Relaxed surfaces of ZnInTeAs (Cc)

Miller indices refer to the conventional cell with roughly a = 8.6 Å, b = 8.6 Å, c = 7.3 Å, beta = 125.2°. A slab's termination, or an adsorbate's site, needn't be the most stable one. Unless it was free, the lattice is the bulk crystal's, which may come from another functional.

A (010) slab (6 As, 6 In, 6 Te and 6 Zn atoms), relaxed in r2SCAN+rVV10:
24
Lattice="7.3806 0 0 2.4489 6.9698 0 0 0 25.2676" pbc="T T F"
As 7.354 2.777 6.868
Te 4.916 6.173 7.056
Zn 5.3 3.679 7.688
In 7.412 0.38 7.818
In 8.414 3.656 9.086
Te 3.639 2.556 9.37
Zn 6.019 6.817 9.388
As 8.368 6.201 9.572
As 4.722 6.219 11.369
Zn 9.766 6.854 11.468
Te 7.326 2.58 11.565
In 4.7 3.664 11.799
In 3.476 0.179 13.469
Te 8.551 6.064 13.703
Zn 8.542 3.369 13.8
As 3.497 2.735 13.899
As 7.144 2.716 15.696
Zn 4.795 3.332 15.879
Te 4.864 6.041 15.898
In 7.19 0.171 16.182
In 8.636 3.865 17.45
Zn 4.075 0.194 17.58
Te 3.692 2.688 18.212
As 8.578 6.262 18.399

A (010) slab (6 As, 6 In, 6 Te and 6 Zn atoms), relaxed in r2SCAN+rVV10:
24
Lattice="7.3806 0 0 2.4489 6.9698 0 0 0 25.3713" pbc="T T F"
As 8.547 6.417 6.961
Te 3.718 2.583 7.089
In 8.773 4.005 7.664
Zn 3.975 0 7.879
Zn 9.739 6.859 9.042
As 4.696 6.206 9.339
Te 7.319 2.538 9.559
In 4.688 3.617 9.561
Te 8.531 6.076 11.436
In 3.415 0.144 11.491
As 3.513 2.731 11.71
Zn 1.202 3.416 11.805
Zn 4.892 3.416 13.567
As 7.204 2.731 13.661
In 7.106 0.144 13.88
Te 4.841 6.076 13.936
Te 3.628 2.538 15.812
In 8.378 3.617 15.81
As 8.387 6.206 16.032
Zn 6.049 6.859 16.329
Zn 0.285 0 17.493
In 5.082 4.005 17.707
Te 7.409 2.583 18.282
As 4.857 6.417 18.41

A (221) slab (10 As, 10 In, 10 Te and 10 Zn atoms), relaxed in r2SCAN+rVV10 with the first 8 atoms held:
40
Lattice="6.0357 0 0 -0.0149 17.0622 0 0 0 23.1754" pbc="T T F"
In 3.704 11.421 11.433
As 2.218 0.693 11.492
Te 2.291 4.831 11.618
Zn 3.894 6.964 11.616
As 2.022 13.359 11.622
In 3.442 15.504 11.615
Zn 3.718 2.571 11.743
Te 2.206 9.039 11.675
As 2.062 5.017 6.948
As 1.819 0.633 7.062
Te 2.182 9.085 7.067
Te 2.018 13.272 7.128
In 3.112 2.787 7.669
In 3.224 15.688 7.711
Zn 3.355 6.836 7.832
Zn 3.437 11.205 7.85
In 0.719 5.053 9.187
In 0.501 9.103 9.341
As 5.264 11.367 9.349
Zn 0.977 0.625 9.385
Te 5.241 2.644 9.521
As 5.061 6.982 9.491
Zn 0.778 13.221 9.518
Te 5.364 15.512 9.48
As 5.293 7.119 13.609
In 0.741 0.695 13.666
As 5.113 2.686 13.713
Te 5.303 11.23 13.784
Te 5.215 15.38 13.827
In 0.48 4.851 13.853
Zn 0.992 13.336 13.865
Zn 0.757 9.002 14.014
In 3.395 7.22 15.324
Zn 3.425 2.646 15.363
In 3.059 11.293 15.547
Zn 3.179 15.306 15.481
Te 2.124 0.557 16.13
As 1.86 13.464 16.13
Te 2.161 4.795 16.158
As 1.883 9.078 16.192

A (001) slab (12 As, 12 In, 12 Te and 12 Zn atoms), relaxed in r2SCAN+rVV10 with the first 28 atoms held:
48
Lattice="8.5335 0 0 0 8.5381 0 0 0 32.42" pbc="T T F"
Te 1.009 2.149 11.69
As 5.464 2.33 11.691
Te 5.276 6.418 11.69
As 1.197 6.599 11.691
Zn 7.339 2.083 13.195
In 3.382 2.403 13.2
Zn 3.073 6.352 13.195
In 7.649 6.672 13.2
Te 3.257 0.017 14.702
As 7.336 0.198 14.703
Te 7.524 4.286 14.702
As 3.07 4.467 14.703
In 0.884 0.271 16.213
Zn 1.194 4.221 16.207
In 5.151 4.54 16.213
Zn 5.461 8.49 16.207
Te 5.276 2.155 17.715
As 1.197 2.336 17.716
Te 1.009 6.424 17.715
As 5.464 6.605 17.716
Zn 3.073 2.089 19.22
In 7.649 2.409 19.225
Zn 7.339 6.358 19.22
In 3.382 6.678 19.225
Te 7.524 0.023 20.727
As 3.07 0.204 20.728
Te 3.257 4.292 20.727
As 7.336 4.473 20.728
In 0.632 2.449 6.77
Zn 7.475 6.385 8.305
As 3.041 0.778 8.508
As 7.412 4.117 8.514
Te 7.531 0.287 8.592
Te 3.228 3.462 8.587
In 5.062 0.313 10.137
Zn 5.535 4.141 10.123
In 0.944 4.475 10.144
Zn 1.326 0.029 10.158
In 5.2 0.217 22.269
Zn 5.498 4.238 22.291
In 0.839 4.704 22.299
Zn 1.192 8.375 22.283
Te 0.66 2.195 23.862
As 5.718 2.308 23.874
Te 5.56 6.431 23.915
In 3.276 2.396 24.006
Zn 3.091 6.494 24.004
As 0.819 6.677 23.996

A (010) slab (10 As, 10 In, 10 Te and 10 Zn atoms), relaxed in r2SCAN+rVV10 with the first 16 atoms held:
40
Lattice="7.3806 0 0 2.4489 6.9698 0 0 0 33.8011" pbc="T T F"
In 3.54 0.219 13.518
Te 8.593 6.109 13.643
As 3.575 2.772 13.831
Zn 1.254 3.44 13.828
As 7.265 2.772 15.703
Zn 4.945 3.44 15.706
Te 4.903 6.109 15.891
In 7.231 0.219 16.016
In 8.455 3.704 17.785
Te 3.678 2.624 17.91
As 8.489 6.257 18.098
Zn 6.169 6.925 18.095
As 4.799 6.257 19.97
Zn 2.479 6.925 19.973
Te 7.369 2.624 20.158
In 4.765 3.704 20.283
As 7.443 2.835 6.851
Te 4.991 6.23 7.053
Zn 5.385 3.733 7.656
In 7.481 0.436 7.793
In 8.49 3.709 9.078
Te 3.718 2.606 9.326
Zn 6.086 6.868 9.396
As 8.44 6.258 9.548
As 4.802 6.279 11.385
Zn 2.468 6.92 11.427
Te 7.416 2.641 11.566
In 4.782 3.713 11.74
In 3.557 0.228 22.062
Te 8.64 6.126 22.235
As 3.577 2.795 22.416
Zn 1.244 3.436 22.374
As 7.215 2.773 24.253
Zn 4.861 3.383 24.405
Te 4.942 6.091 24.475
In 7.265 0.224 24.723
In 8.705 3.921 26.008
Zn 4.16 0.248 26.145
Te 3.767 2.745 26.748
As 8.667 6.32 26.951
